Relaxed crystal structures

CsFe2F7 (P4/mmm), relaxed in r2SCAN+U:
{"group": "P4/mmm", "cell": {"a": 3.899, "c": 10.421}, "sites": [["Cs", "1d", 0.5, 0.5, 0.5], ["Fe", "2g", 0, 0, 0.1851], ["F", "1a", 0, 0, 0], ["F", "2g", 0, 0, 0.3657], ["F", "4i", 0, 0.5, 0.1863]]}

CoFeF6 (P-1), relaxed in r2SCAN+U:
{"group": "P-1", "cell": {"a": 3.832, "b": 5.303, "c": 5.331, "alpha": 90.3, "beta": 90.7, "gamma": 90.67}, "sites": [["Co", "1a", 0, 0, 0], ["Fe", "1g", 0, 0.5, 0.5], ["F", "1d", 0.5, 0, 0], ["F", "1h", 0.5, 0.5, 0.5], ["F", "2i", 0.0027, 0.7985, 0.3003], ["F", "2i", 0.008, 0.7048, 0.8035]]}

FrFe2F7 (P4/mmm), relaxed in r2SCAN+U:
{"group": "P4/mmm", "cell": {"a": 3.912, "c": 10.531}, "sites": [["Fr", "1d", 0.5, 0.5, 0.5], ["Fe", "2g", 0, 0, 0.183], ["F", "1a", 0, 0, 0], ["F", "2g", 0, 0, 0.3617], ["F", "4i", 0, 0.5, 0.1842]]}

KFe2F7 (I4/mmm), relaxed in r2SCAN+U:
{"group": "I4/mmm", "cell": {"a": 3.925, "c": 15.659}, "sites": [["K", "2b", 0, 0, 0.5], ["Fe", "4e", 0, 0, 0.1382], ["F", "2a", 0, 0, 0], ["F", "4e", 0, 0, 0.2513], ["F", "8g", 0, 0.5, 0.1169]]}

KFe2F6 (P4/mmm), relaxed in r2SCAN+U:
{"group": "P4/mmm", "cell": {"a": 5.644, "c": 3.997}, "sites": [["K", "1a", 0, 0, 0], ["Fe", "2e", 0, 0.5, 0.5], ["F", "2f", 0, 0.5, 0], ["F", "4k", 0.2418, 0.2418, 0.5]]}
